Relaxed point defects in SnS2 (Fd-3m)

Each is one defect in a periodic cell, named by the atoms that it adds and removes. Nearby atoms may have rearranged, and its site needn't be the most stable one. Unless it was free, the lattice is the bulk crystal's, which may come from another functional.

One interstitial Cu atom (CuS32Sn16), relaxed in r2SCAN with the lattice free:
49
Lattice="0 0 -10.4463 10.4463 0 0 0 -10.4463 0" pbc="T T T"
S 0.015 -7.904 -10.407
Sn 2.589 -7.837 -10.434
Sn 5.195 -5.281 -10.434
S 7.769 -5.213 -10.407
S 5.214 -2.658 -10.414
Sn 7.837 -2.638 -10.434
S 2.57 -0.013 -10.414
Sn 10.393 -0.033 -10.434
S 2.562 -7.904 -7.859
S 5.221 -5.213 -7.859
S 7.769 -2.665 -7.859
S 0.015 -0.006 -7.859
Sn 10.419 -7.863 -7.818
S 7.837 -7.837 -7.791
Sn 7.811 -5.254 -7.818
S 10.393 -5.281 -7.791
S 2.614 -2.614 -7.804
Sn 5.195 -2.638 -7.792
S 5.17 -0.058 -7.804
Sn 2.589 -0.033 -7.792
S 5.221 -7.904 -5.168
Sn 7.811 -7.863 -5.209
S 10.393 -7.837 -5.236
S 7.837 -5.281 -5.236
Sn 10.419 -5.254 -5.209
S 2.562 -5.213 -5.168
S 0.015 -2.665 -5.168
Sn 2.589 -2.638 -5.236
S 5.17 -2.614 -5.224
S 2.614 -0.058 -5.224
Sn 5.195 -0.033 -5.236
S 7.769 -0.006 -5.168
S 7.769 -7.904 -2.62
S 2.614 -7.849 -2.568
Sn 5.195 -7.837 -2.593
Sn 2.589 -5.281 -2.593
S 5.17 -5.269 -2.568
S 0.015 -5.213 -2.62
S 2.57 -2.658 -2.613
S 7.825 -2.614 -2.568
Sn 10.393 -2.638 -2.593
S 10.405 -0.058 -2.568
S 5.214 -0.013 -2.613
Sn 7.837 -0.033 -2.593
Cu 3.892 -1.336 -1.291
S 5.17 -7.849 -0.013
S 2.614 -5.269 -0.013
S 10.405 -2.614 -0.013
S 7.825 -0.058 -0.013

One interstitial H atom (HS32Sn16, charge +1), loosely relaxed in r2SCAN:
49
Lattice="0 10.4399 0 -10.4399 0 0 0 0 10.4399" pbc="T T T"
S -2.628 5.244 0.033
S -5.169 7.79 0.03
Sn -2.59 7.824 0.004
S -7.831 0.051 0.052
S -10.356 2.582 0.062
S -7.843 2.557 2.523
S -10.324 0.092 2.593
S -2.661 2.621 2.64
Sn -0.159 2.641 2.614
S -5.2 5.22 2.559
Sn -2.629 5.218 2.608
S -0.048 5.177 2.631
S -7.794 7.778 2.634
Sn -5.203 7.796 2.604
S -2.636 7.782 2.585
Sn -7.766 10.294 2.613
S -5.228 10.374 2.635
H -6.89 3.385 3.061
S -5.187 2.546 5.231
Sn -2.621 2.595 5.234
S -0.043 2.637 5.16
S -7.873 5.231 5.227
S -2.594 5.167 5.182
Sn -0.017 5.225 5.228
S -10.394 7.794 5.249
Sn -7.823 7.8 5.224
S -5.25 7.824 5.178
S -7.774 10.378 5.165
Sn -5.19 10.398 5.233
S -2.621 0.024 5.252
S -5.174 0.014 7.804
S -7.79 2.622 7.797
Sn -5.2 2.591 7.804
S -2.627 2.574 7.795
S -10.4 5.239 7.799
Sn -7.822 5.213 7.801
S -5.244 5.169 7.829
Sn -10.423 7.823 7.834
S -7.842 7.785 7.788
Sn -2.591 10.432 7.837
S -2.558 7.857 7.873
S -0.008 10.407 7.865
Sn -7.793 2.614 10.321
S -5.245 2.633 10.381
S -7.782 5.165 10.382
Sn -5.198 5.22 10.402
S -0.013 7.858 10.421
Sn -10.421 10.427 10.434
S -2.552 10.401 10.422

One interstitial H atom (HS32Sn16, charge -1), relaxed in r2SCAN:
49
Lattice="0 10.4399 0 -10.4399 0 0 0 0 10.4399" pbc="T T T"
S -7.816 0.06 0.032
S -10.384 2.595 0.036
Sn -7.816 2.622 0.003
Sn -5.253 5.254 0.032
Sn -2.61 7.781 -0.001
S -2.666 5.217 0.057
S -5.356 7.768 0.072
Sn -7.818 0.022 2.623
S -10.393 0.056 2.576
Sn -10.419 2.641 2.617
S -7.846 2.606 2.59
S -2.565 2.668 2.634
S -5.221 5.218 2.612
Sn -2.641 5.253 2.644
Sn -5.223 7.809 2.614
S -5.249 10.417 2.641
S -0.042 5.215 2.652
S -2.682 7.766 2.745
S -7.813 7.883 2.668
S -7.803 0.006 5.194
Sn -5.232 0.02 5.21
S -2.641 0.064 5.207
S -5.196 2.604 5.233
Sn -2.61 2.625 5.206
S -0.023 2.657 5.189
S -2.581 5.179 5.23
Sn 0 5.243 5.232
Sn -7.835 7.849 5.227
S -5.276 7.882 5.204
S -7.864 5.255 5.254
S -10.398 7.822 5.251
S -2.554 7.92 7.698
Sn -2.598 0.001 7.769
S -5.186 0.055 7.785
Sn -5.225 2.641 7.806
S -2.643 2.595 7.773
Sn -7.843 5.245 7.831
S -10.418 5.278 7.807
S -7.86 7.825 7.79
Sn -0.005 7.876 7.835
S -0.019 0.026 7.853
S -7.796 2.66 7.855
S -5.263 5.215 7.874
H -2.482 1.586 10.313
Sn -10.377 0.001 10.431
S -2.589 0.214 10.422
S -5.243 2.67 10.393
S -7.837 5.175 10.412
S -10.307 7.92 10.385

One interstitial H atom (HS32Sn16, atomic moments summing to 0.6 μB), loosely relaxed in r2SCAN:
49
Lattice="0 10.4399 0 -10.4399 0 0 0 0 10.4399" pbc="T T T"
Sn -10.378 0.044 0.001
S -7.826 0.056 0.019
S -10.396 2.614 0.031
Sn -5.255 5.231 0.014
S -2.648 5.155 0.038
S -5.225 7.786 0.032
H -2.709 1.492 0.096
Sn -7.814 0.023 2.61
S -10.396 0.061 2.575
Sn -10.414 2.642 2.62
S -7.843 2.605 2.578
S -2.564 2.661 2.646
Sn -2.623 5.232 2.644
S -0.039 5.214 2.648
S -5.199 5.255 2.589
Sn -5.213 7.846 2.604
S -2.641 7.788 2.616
S -7.794 7.886 2.639
S -5.239 10.433 2.632
S -7.791 0.002 5.183
Sn -5.218 0.024 5.206
S -2.627 0.054 5.216
S -5.187 2.606 5.234
Sn -2.606 2.631 5.219
S -0.025 2.671 5.192
S -2.583 5.202 5.209
Sn -10.439 5.254 5.229
S -10.404 7.834 5.243
Sn -7.823 7.856 5.215
S -5.248 7.887 5.185
S -7.863 5.275 5.255
Sn -2.612 0.045 7.768
S -5.187 0.062 7.787
Sn -5.23 2.642 7.805
S -2.641 2.616 7.789
S -10.416 5.286 7.807
Sn -7.837 5.254 7.831
S -7.851 7.834 7.794
Sn -10.424 7.869 7.816
S -2.568 7.93 7.815
S -0.037 0.018 7.868
S -7.8 2.671 7.855
S -5.256 5.215 7.87
S -2.589 0.131 10.42
Sn -7.826 2.632 10.436
S -5.253 2.66 10.396
S -7.819 5.203 10.415
Sn -2.599 7.647 10.429
S -10.424 7.929 10.399

One interstitial Mg atom (MgS32Sn16, charge +2), loosely relaxed in r2SCAN:
49
Lattice="0 10.4399 0 -10.4399 0 0 0 0 10.4399" pbc="T T T"
S -7.845 0.049 0.029
S -10.391 2.599 0.023
S -2.631 5.269 0.02
S -5.172 7.81 0.02
S -7.892 2.544 2.526
S -5.13 5.312 2.515
S -10.389 0.045 2.572
S -5.245 0.012 2.643
Sn -0.058 2.607 2.584
S -2.597 2.668 2.642
S -10.43 5.191 2.648
Sn -2.526 5.25 2.583
S -7.774 7.837 2.642
S -2.629 7.813 2.562
Sn -5.192 7.916 2.582
Sn -7.829 10.378 2.59
Mg -6.508 3.932 3.901
S -7.775 0.012 5.17
S -2.634 0.049 5.24
Sn -2.529 2.609 5.22
S -10.43 2.671 5.164
S -2.597 5.187 5.164
Sn -0.061 5.252 5.231
S -10.391 7.812 5.236
S -5.253 7.839 5.164
Sn -7.832 7.913 5.22
Sn -5.195 10.377 5.226
S -5.134 2.544 5.284
S -7.894 5.308 5.283
S -5.182 0.045 7.786
Sn -2.587 0.002 7.832
S -2.632 2.593 7.779
S -7.774 2.668 7.824
S -5.251 5.19 7.817
S -10.396 5.253 7.791
Sn -10.435 7.848 7.827
S -7.844 7.81 7.779
S -2.568 7.869 7.843
S -0.013 10.421 7.845
Sn -5.193 2.606 7.888
Sn -7.836 5.249 7.888
Sn -10.436 0.009 10.418
Sn -7.832 2.609 10.361
S -5.254 2.667 10.426
S -7.774 5.187 10.426
Sn -5.192 5.249 10.352
Sn -2.582 7.858 10.415
S -0.01 7.876 10.4
S -2.568 10.43 10.406

One interstitial Mg atom (MgS32Sn16), loosely relaxed in r2SCAN:
49
Lattice="0 10.4399 0 -10.4399 0 0 0 0 10.4399" pbc="T T T"
Sn -5.234 5.212 0.031
S -2.629 5.208 0.064
Mg -1.621 1.414 1.467
S -10.396 10.157 2.349
S -7.665 2.558 2.556
S -5.224 5.332 2.603
S -2.638 7.844 2.552
S -7.787 7.868 2.628
Sn -5.221 7.87 2.586
Sn -7.832 10.423 2.599
S -5.243 10.433 2.634
Sn -2.631 5.284 2.657
S -0.054 5.4 2.738
S -3.043 2.774 2.771
Sn -10.158 2.85 2.854
Sn -5.238 0.032 5.209
S -2.632 0.081 5.206
S -2.609 5.241 5.239
S -10.412 7.825 5.238
Sn -7.809 7.833 5.216
S -5.239 7.901 5.181
S -7.83 10.414 5.168
S -5.225 2.6 5.331
Sn -2.63 2.668 5.285
S -7.873 5.265 5.253
Sn -0.032 5.292 5.289
S -0.045 2.748 5.4
S -5.176 0.003 7.772
S -2.638 2.56 7.844
S -10.42 5.241 7.825
Sn -7.819 5.216 7.823
S -7.838 7.786 7.784
Sn -0.002 7.777 7.772
S 0.001 10.326 7.76
Sn -2.6 10.426 7.761
S -7.788 2.629 7.859
Sn -5.223 2.589 7.868
S -5.248 5.176 7.899
S -2.597 7.857 7.852
S -10.415 2.336 10.177
S -0.003 7.765 10.318
Sn -10.133 10.256 10.256
S -2.607 10.325 10.333
S -7.662 0.009 10.436
Sn -7.845 2.597 10.413
S -5.251 2.64 10.427
S -7.827 5.16 10.409
S -5.182 7.774 10.433
Sn -2.608 7.758 10.418

One interstitial Mg atom (MgS32Sn16, charge +1, atomic moments summing to 0.7 μB), relaxed in r2SCAN:
49
Lattice="0 10.4399 0 -10.4399 0 0 0 0 10.4399" pbc="T T T"
S -7.709 0.024 0.006
Sn -5.229 5.209 0.027
S -2.628 5.188 0.086
Mg -1.85 1.293 1.476
S -2.619 7.858 2.518
S -0.009 10.332 2.458
S -5.23 0.005 2.622
S -7.693 2.579 2.559
S -5.21 5.321 2.602
S -7.806 7.89 2.622
Sn -5.218 7.866 2.573
Sn -7.799 10.43 2.597
Sn -2.622 5.322 2.671
S -0.03 5.311 2.682
Sn -10.166 2.79 2.772
S -2.974 2.81 2.811
S -7.817 10.419 5.148
Sn -5.227 0.033 5.208
S -2.627 0.106 5.176
S -7.86 5.259 5.241
S -2.578 5.251 5.246
S -10.39 7.823 5.225
Sn -7.806 7.831 5.213
S -5.242 7.902 5.163
S -5.208 2.605 5.318
Sn -2.626 2.687 5.317
S -0.037 2.697 5.297
Sn 0 5.276 5.267
Sn -2.59 10.402 7.71
S -2.618 2.535 7.848
S -10.402 5.23 7.814
Sn -7.813 5.22 7.819
Sn -10.414 7.788 7.78
S -7.829 7.797 7.784
S -2.567 7.834 7.824
S -10.43 10.372 7.798
S -5.165 10.434 7.768
S -7.811 2.622 7.881
Sn -5.22 2.577 7.861
S -5.243 5.163 7.894
Sn -10.205 10.297 10.309
S -2.635 10.269 10.277
S -0.033 2.428 10.4
Sn -7.819 2.602 10.412
S -5.247 2.627 10.433
S -7.82 5.144 10.415
Sn -2.598 7.715 10.386
S -5.167 7.769 10.427
S 0.001 7.792 10.357

One interstitial Li atom (LiS32Sn16, charge -1), loosely relaxed in r2SCAN:
49
Lattice="0 10.4399 0 -10.4399 0 0 0 0 10.4399" pbc="T T T"
Sn -5.219 5.202 0.03
S -2.624 5.214 0.056
Li -1.8 1.322 1.443
S -10.397 10.263 2.448
S -2.628 7.839 2.547
S -7.692 2.547 2.552
S -5.201 5.306 2.599
S -7.789 7.878 2.627
Sn -5.215 7.861 2.577
Sn -7.84 10.435 2.588
S -5.25 10.435 2.625
Sn -10.286 2.731 2.731
Sn -2.61 5.286 2.666
S -0.056 5.383 2.712
S -2.885 2.788 2.767
Sn -5.228 0.03 5.198
S -2.633 0.077 5.211
S -10.39 7.811 5.239
Sn -7.802 7.832 5.214
S -5.232 7.899 5.182
S -7.812 10.411 5.168
S -5.202 2.596 5.311
Sn -2.606 2.681 5.273
S -7.849 5.261 5.251
S -2.589 5.258 5.253
Sn -0.007 5.257 5.253
S -0.039 2.722 5.38
S -5.167 0 7.767
S -2.641 2.551 7.834
S -10.389 5.243 7.808
Sn -7.806 5.213 7.824
Sn -10.416 7.8 7.794
S -7.813 7.783 7.787
S -2.584 7.842 7.832
S -10.437 10.367 7.806
Sn -2.589 10.411 7.761
S -7.792 2.63 7.858
Sn -5.222 2.586 7.863
S -5.236 5.176 7.895
S -10.418 2.436 10.278
Sn -10.28 10.341 10.341
S -2.585 10.312 10.32
S -7.756 0.001 10.432
Sn -7.851 2.586 10.423
S -5.249 2.633 10.428
S -7.806 5.159 10.409
S -5.182 7.767 10.416
Sn -2.605 7.759 10.401
S -0.006 7.811 10.359

One interstitial Li atom (LiS32Sn16, charge -3), loosely relaxed in r2SCAN:
49
Lattice="0 10.4399 0 -10.4399 0 0 0 0 10.4399" pbc="T T T"
Sn -7.856 2.59 0.001
S -5.243 2.614 0.002
S -7.796 5.188 0.013
Sn -5.229 5.185 0.027
S -2.649 5.196 0.051
Li -1.829 1.338 1.406
S -2.631 7.867 2.549
S -0.021 10.312 2.456
Sn -7.848 0.009 2.584
S -7.713 2.608 2.599
S -5.207 5.3 2.591
S -7.789 7.853 2.61
Sn -5.215 7.862 2.577
S -5.236 10.437 2.634
Sn -10.288 2.724 2.723
Sn -2.601 5.295 2.675
S -0.019 5.363 2.709
S -2.855 2.772 2.767
S -2.648 0.064 5.149
Sn -5.22 0.045 5.2
S -7.864 5.249 5.216
S -10.404 7.812 5.232
Sn -7.806 7.837 5.209
S -5.22 7.911 5.184
S -7.788 10.432 5.196
S -5.213 2.613 5.297
Sn -2.61 2.675 5.285
Sn -10.435 5.259 5.251
S -2.565 5.271 5.278
S -0.018 2.712 5.356
Sn -2.587 10.396 7.739
S -5.204 0 7.761
S -10.416 5.241 7.8
Sn -7.801 5.206 7.833
Sn -10.413 7.798 7.799
S -7.822 7.813 7.8
S -2.567 7.783 7.805
S -10.392 10.361 7.825
S -7.784 2.589 7.852
Sn -5.22 2.579 7.862
S -2.646 2.586 7.854
S -5.197 5.163 7.899
S -0.028 2.441 10.308
S -2.569 10.31 10.329
S -10.414 7.809 10.374
S -5.173 7.752 10.411
Sn -2.585 7.753 10.385
Sn -10.295 10.343 10.352
S -7.781 10.418 10.399

One interstitial Li atom (LiS32Sn16, charge -2, atomic moments summing to 0.6 μB), loosely relaxed in r2SCAN:
49
Lattice="0 10.4399 0 -10.4399 0 0 0 0 10.4399" pbc="T T T"
S -5.25 2.628 0
Sn -5.221 5.199 0.034
S -2.632 5.196 0.049
Li -1.832 1.293 1.464
S -2.623 7.86 2.545
S -10.425 10.284 2.458
Sn -7.839 0 2.59
S -5.238 0.007 2.626
S -7.709 2.579 2.573
S -5.205 5.302 2.603
S -7.793 7.863 2.617
Sn -5.214 7.865 2.575
Sn -10.297 2.725 2.722
Sn -2.606 5.296 2.666
S -0.035 5.368 2.703
S -2.878 2.782 2.771
Sn -5.224 0.037 5.197
S -2.64 0.075 5.174
Sn -10.439 5.257 5.249
S -7.854 5.256 5.227
S -10.393 7.811 5.227
Sn -7.8 7.837 5.21
S -5.221 7.904 5.184
S -7.802 10.426 5.186
S -5.209 2.605 5.298
Sn -2.61 2.682 5.285
S -2.578 5.268 5.262
S -0.028 2.713 5.366
Sn -2.588 10.407 7.745
S -2.635 2.572 7.849
S -10.406 5.236 7.802
Sn -7.806 5.21 7.826
Sn -10.413 7.799 7.794
S -7.812 7.8 7.792
S -2.578 7.815 7.815
S -10.413 10.371 7.813
S -5.185 10.435 7.762
S -7.792 2.61 7.854
Sn -5.219 2.58 7.861
S -5.216 5.169 7.902
S -0.005 2.44 10.303
Sn -10.289 10.342 10.347
S -2.573 10.307 10.321
Sn -7.857 2.589 10.429
S -7.8 5.173 10.43
Sn -2.598 7.75 10.391
S -10.433 7.807 10.371
S -5.181 7.766 10.408
S -7.762 10.433 10.42

One interstitial Li atom (LiS64Sn32, charge +1), relaxed in r2SCAN:
97
Lattice="-10.4399 0 10.4399 0 10.4399 10.4399 -10.4399 10.4399 0" pbc="T T T"
Sn -5.216 5.224 0.01
S -2.604 2.642 2.64
Sn -0.051 2.606 2.605
S -5.19 5.247 2.581
Sn -2.62 5.224 2.605
S -7.801 7.838 2.641
Sn -5.216 7.82 2.606
Sn -7.833 10.389 2.606
S -10.405 10.471 2.572
Sn -5.214 0.015 5.222
S -5.198 2.586 5.241
Sn -2.625 2.605 5.225
Sn -10.426 5.226 5.224
S -7.855 5.242 5.245
S -2.602 5.189 5.186
Sn -0.05 5.224 5.223
S -10.41 7.799 5.248
Sn -7.835 7.816 5.225
S -5.25 7.837 5.19
S -7.79 10.4 5.179
Sn -5.216 10.389 5.223
S -10.48 13.09 5.181
S -13.082 10.47 5.251
S -7.799 2.645 7.835
Sn -5.213 2.606 7.814
Sn -7.835 5.227 7.816
S -5.255 5.189 7.837
S -10.407 5.251 7.796
Sn -10.441 7.835 7.831
S -7.858 7.799 7.799
Sn -0.006 7.835 7.836
Sn -13.046 10.439 7.831
Sn -2.604 10.434 7.835
S -15.627 10.471 7.795
S -5.182 10.471 7.795
S -13.078 13.02 7.8
S -10.405 15.695 7.795
S -13.019 7.864 7.857
S -2.583 7.86 7.86
S -10.47 10.413 7.859
Sn -5.215 13.046 7.88
S -7.792 13.09 7.87
Sn -7.833 15.664 7.879
Sn -7.835 2.605 10.389
S -7.79 5.182 10.397
Sn -5.216 5.224 10.388
Sn -13.045 7.835 10.435
Sn -2.606 7.833 10.437
S -10.467 7.863 10.409
S -13.017 10.414 10.406
Sn -10.441 10.439 10.435
S -2.581 10.41 10.409
Sn -0.006 10.434 10.434
S -15.698 13.09 10.399
S -5.251 13.081 10.433
S -7.797 15.628 10.431
S -10.47 18.299 10.412
S -10.41 2.574 10.471
S -13.083 5.252 10.474
S -15.629 7.797 10.472
S -5.188 7.797 10.472
S -18.307 10.47 10.475
S -7.861 10.469 10.472
S -10.411 13.02 10.469
Sn -7.836 13.044 10.454
S -13.084 15.692 10.475
S -13.082 7.796 13.018
Sn -5.216 7.882 13.046
S -10.406 10.471 13.016
Sn -7.834 10.454 13.043
S -18.334 12.983 12.985
Sn -10.425 13.046 13.043
S -7.852 13.025 13.028
S -15.593 15.725 12.983
Sn -12.999 15.664 13.046
S -13.082 18.236 13.018
S -10.479 5.182 13.089
S -7.792 7.872 13.087
S -15.7 10.404 13.09
S -5.253 10.436 13.081
S -13.01 13.09 13.088
S -10.447 15.629 13.083
Li -16.965 14.354 14.354
S -7.796 10.434 15.625
S -10.445 13.083 15.628
S -13.008 15.622 15.619
S -15.698 18.312 15.622
S -10.409 7.797 15.694
Sn -7.834 7.88 15.663
S -13.083 10.471 15.698
S -15.596 12.983 15.724
Sn -12.999 13.046 15.664
S -18.336 15.724 15.726
S -13.081 13.013 18.239
S -18.304 18.236 18.237
S -10.47 10.412 18.299
S -15.7 15.621 18.309

One interstitial O atom (OS32Sn16, charge -2), loosely relaxed in r2SCAN:
49
Lattice="0 10.4399 0 -10.4399 0 0 0 0 10.4399" pbc="T T T"
S -7.841 0.01 0.008
Sn -2.595 7.839 0.014
Sn -5.197 5.238 0.05
S -2.564 5.272 0.08
S -5.161 7.873 0.082
S -7.995 2.461 2.467
Sn -0.139 2.578 2.572
S -0.024 5.167 2.607
Sn -2.58 5.28 2.646
Sn -5.161 7.853 2.648
S -2.588 7.852 2.6
Sn -7.846 10.304 2.591
S -10.433 10.432 2.583
S -5.263 10.412 2.617
S -2.636 2.664 2.66
S -5.118 5.312 2.683
S -7.773 7.804 2.67
O -7.21 3.359 3.404
Sn -5.2 0.048 5.239
S -0.017 2.598 5.163
Sn -10.39 5.224 5.229
S -2.57 5.218 5.212
S -5.218 7.871 5.215
S -7.829 10.422 5.174
S -2.574 0.066 5.284
Sn -2.571 2.644 5.271
S -5.121 2.676 5.307
S -7.765 5.323 5.321
S -10.368 7.855 5.28
Sn -7.793 7.868 5.281
Sn -2.59 0.01 7.847
S -2.588 2.606 7.842
S -7.779 2.672 7.798
Sn -10.43 7.84 7.843
S -0.024 10.406 7.828
S -5.153 0.08 7.861
Sn -5.167 2.652 7.855
S -5.219 5.217 7.862
S -10.353 5.275 7.853
Sn -7.784 5.287 7.862
S -7.834 7.865 7.854
S -2.574 7.865 7.876
Sn -7.842 2.605 10.3
S -5.257 2.605 10.408
S 0 2.594 10.429
S -7.836 5.186 10.412
S -0.023 7.831 10.411
S -2.607 10.41 10.414
Sn -0.003 10.432 10.431

One interstitial O atom (OS32Sn16), loosely relaxed in r2SCAN:
49
Lattice="0 10.4399 0 -10.4399 0 0 0 0 10.4399" pbc="T T T"
Sn -7.858 2.634 -0.001
S -7.971 0.047 0.101
S -0.007 2.535 0.113
O -0.556 10.007 1.848
S -5.218 5.259 2.547
S -2.679 7.813 2.52
S -7.794 2.684 2.563
Sn -2.642 5.245 2.574
S -0.037 5.271 2.615
Sn -5.247 7.834 2.572
S -7.817 7.924 2.649
S -5.224 10.437 2.604
Sn -7.747 0.088 2.651
Sn -10.379 2.748 2.674
S -2.551 2.675 2.656
S -10.275 0.211 3.103
S -5.24 7.893 5.147
S -7.735 0.025 5.234
Sn -5.194 0.034 5.194
S -2.639 0.078 5.206
S -5.192 2.616 5.222
Sn -2.617 2.675 5.215
S -2.606 5.246 5.152
S -7.88 5.298 5.24
Sn -0.028 5.298 5.21
S -10.406 7.849 5.221
Sn -7.808 7.872 5.216
S -0.025 2.761 5.252
S -5.223 0.038 7.754
Sn -2.666 0.008 7.765
S -0.063 0.003 7.773
Sn -5.246 2.624 7.793
S -2.667 2.602 7.775
Sn -7.861 5.248 7.809
S -5.285 5.198 7.842
S -0.003 5.285 7.772
S -7.888 7.829 7.779
Sn -0.039 7.842 7.782
S -2.618 7.871 7.794
S -7.832 2.661 7.866
S -0.077 7.851 10.305
S -2.656 10.422 10.286
Sn -0.083 10.431 10.287
S -5.284 2.651 10.37
S -7.836 5.208 10.383
Sn -5.254 5.231 10.415
S -2.676 5.261 10.436
S -5.232 7.809 10.435
Sn -2.654 7.842 10.377

One interstitial O atom (OS32Sn16, charge +2), loosely relaxed in r2SCAN:
49
Lattice="0 10.4399 0 -10.4399 0 0 0 0 10.4399" pbc="T T T"
Sn -7.835 2.621 0.003
Sn -10.421 10.406 0.044
S -7.842 0.043 0.088
Sn -0.097 2.668 2.459
S -5.221 5.307 2.526
Sn -2.656 5.335 2.494
S -2.672 7.885 2.511
Sn -7.882 0.045 2.637
S -0.018 0.096 2.59
S -7.969 2.608 2.62
S -2.668 2.74 2.563
S -0.064 5.208 2.646
S -7.828 7.911 2.632
Sn -5.25 7.873 2.558
S -5.247 0.026 2.727
O -0.443 2.888 4.742
Sn -2.866 2.868 5.088
S -2.64 5.337 5.117
S -1.855 0.446 5.247
S -5.312 2.547 5.218
S -7.95 5.183 5.198
Sn -0.068 5.39 5.168
Sn -7.851 7.759 5.19
S -10.428 7.88 5.232
S -5.252 7.874 5.158
S -7.91 10.362 5.247
Sn -5.493 10.412 5.236
S -0.158 1.576 5.709
S -5.03 0.047 7.698
S -2.647 2.717 7.666
S -0.038 5.18 7.697
S -7.813 2.596 7.849
Sn -5.234 2.652 7.848
Sn -7.873 5.166 7.79
S -5.298 5.207 7.804
S -7.883 7.735 7.759
Sn -0.01 7.792 7.846
S -2.561 7.988 7.775
Sn -2.458 0.132 7.853
S -10.335 10.355 7.938
S -2.569 0.056 10.385
S -10.417 2.566 10.382
S -5.26 2.681 10.408
S -7.85 5.184 10.367
Sn -5.27 5.279 10.387
S -2.682 5.332 10.387
S -0.08 7.831 10.417
S -5.227 7.87 10.423
Sn -2.661 7.91 10.361

One interstitial O atom (OS32Sn16, charge +4), loosely relaxed in r2SCAN:
49
Lattice="0 10.4399 0 -10.4399 0 0 0 0 10.4399" pbc="T T T"
Sn -10.198 0.02 0.039
S -7.743 0.036 0.013
Sn -7.874 2.628 0.008
S -7.68 5.165 0.01
Sn -2.487 7.572 0.003
S -5.052 7.847 0.007
S -10.436 7.937 0.006
S -10.427 2.549 0.059
S -5.144 2.498 0.061
S -2.582 5.122 0.062
Sn -5.147 5.338 0.056
O -3.121 0.196 0.162
S -4.585 0.366 0.382
S -5.065 0.107 2.449
S -2.567 7.845 2.51
S -10.411 0.033 2.56
Sn -7.853 0.028 2.603
S -7.808 2.568 2.555
S -5.114 5.262 2.596
Sn -5.124 7.805 2.593
S -7.671 7.935 2.617
Sn -10.409 2.651 2.661
S -2.536 2.662 2.688
S -10.394 5.22 2.66
Sn -2.511 5.219 2.688
S -7.663 0.02 5.139
S -5.132 7.965 5.128
S -2.586 0.054 5.171
S -10.405 2.658 5.228
Sn -2.522 2.682 5.246
Sn -10.339 5.248 5.244
S -2.496 5.241 5.247
Sn -7.748 7.84 5.227
S -5.117 2.582 5.266
S -7.747 5.279 5.268
S -10.318 7.849 5.272
Sn -5.145 0.046 5.381
Sn -2.519 0.017 7.635
Sn -5.156 2.614 7.815
Sn -7.752 5.25 7.835
S -10.322 5.285 7.836
Sn -10.315 7.84 7.826
S -7.749 7.837 7.811
S -5.09 0.006 7.865
S -2.594 2.527 7.864
S -7.706 2.641 7.91
S -2.511 7.946 7.949
S -0.025 0.026 7.965
S -5.137 5.15 7.963

One interstitial O atom (OS32Sn16, charge -1, atomic moments summing to 0.6 μB), loosely relaxed in r2SCAN:
49
Lattice="0 10.4399 0 -10.4399 0 0 0 0 10.4399" pbc="T T T"
S -7.968 0.031 0.101
S -0.021 2.533 0.107
O -0.55 9.996 1.858
S -2.679 7.804 2.53
S -5.221 0.008 2.611
S -7.789 2.688 2.579
S -2.546 2.672 2.634
Sn -2.645 5.24 2.57
S -5.22 5.261 2.552
S -0.043 5.277 2.619
Sn -5.248 7.841 2.57
S -7.822 7.937 2.632
Sn -7.745 0.098 2.654
Sn -10.376 2.748 2.669
S -10.274 0.211 3.117
S -7.731 0.033 5.237
Sn -5.193 0.033 5.2
S -2.64 0.064 5.207
S -5.204 2.612 5.218
Sn -2.619 2.673 5.212
S -7.878 5.287 5.229
S -2.598 5.253 5.151
Sn -0.022 5.301 5.212
S -10.426 7.851 5.208
Sn -7.815 7.871 5.213
S -5.233 7.897 5.154
S -0.017 2.767 5.251
S -5.216 0.034 7.759
Sn -2.66 0.008 7.768
S -0.058 0.003 7.774
Sn -5.249 2.626 7.799
S -2.667 2.595 7.789
S -7.835 2.666 7.845
Sn -7.866 5.246 7.805
S -5.289 5.209 7.845
S -0.013 5.283 7.773
S -7.89 7.824 7.792
Sn -0.037 7.84 7.775
S -2.618 7.873 7.776
S -0.072 7.853 10.305
S -2.653 10.421 10.294
Sn -0.078 10.429 10.293
Sn -7.86 2.634 10.437
S -5.273 2.658 10.384
S -7.831 5.22 10.385
Sn -5.254 5.232 10.419
S -2.678 5.251 10.429
S -5.239 7.806 10.424
Sn -2.656 7.836 10.374

One interstitial O atom (OS32Sn16, charge +1, atomic moments summing to 0.7 μB), loosely relaxed in r2SCAN:
49
Lattice="0 10.4399 0 -10.4399 0 0 0 0 10.4399" pbc="T T T"
S -2.684 5.259 0.003
S -5.232 7.811 0.003
S -7.972 0.047 0.116
S -0.005 2.514 0.12
O -0.549 9.975 1.912
S -5.23 5.259 2.546
S -2.685 7.808 2.534
S -5.182 0.012 2.605
Sn -7.674 0.123 2.634
S -7.806 2.691 2.552
S -2.508 2.655 2.643
Sn -10.362 2.842 2.631
Sn -2.657 5.248 2.572
S -0.04 5.326 2.609
Sn -5.248 7.838 2.573
S -7.834 7.967 2.642
S -10.313 0.137 3.187
S -2.592 5.226 5.147
S -5.262 7.9 5.148
S -7.779 0.036 5.195
Sn -5.193 0.033 5.198
S -2.646 0.07 5.225
S -5.194 2.604 5.221
Sn -2.62 2.657 5.212
S -0.011 2.708 5.183
S -7.89 5.298 5.227
Sn -0.023 5.297 5.203
S -10.421 7.844 5.224
Sn -7.831 7.873 5.211
Sn -2.657 0.005 7.788
S -5.223 0.063 7.752
Sn -5.25 2.647 7.798
S -2.663 2.588 7.773
S -7.84 2.658 7.845
Sn -7.852 5.247 7.803
S -5.279 5.218 7.827
S -10.435 5.265 7.755
S -7.906 7.831 7.773
Sn -0.047 7.834 7.789
S -2.619 7.872 7.804
S -0.051 10.438 7.783
S -0.072 7.846 10.329
S -2.638 10.42 10.328
Sn -0.078 10.405 10.287
Sn -7.847 2.649 10.405
S -5.282 2.646 10.376
S -7.85 5.213 10.379
Sn -5.265 5.232 10.403
Sn -2.655 7.836 10.386
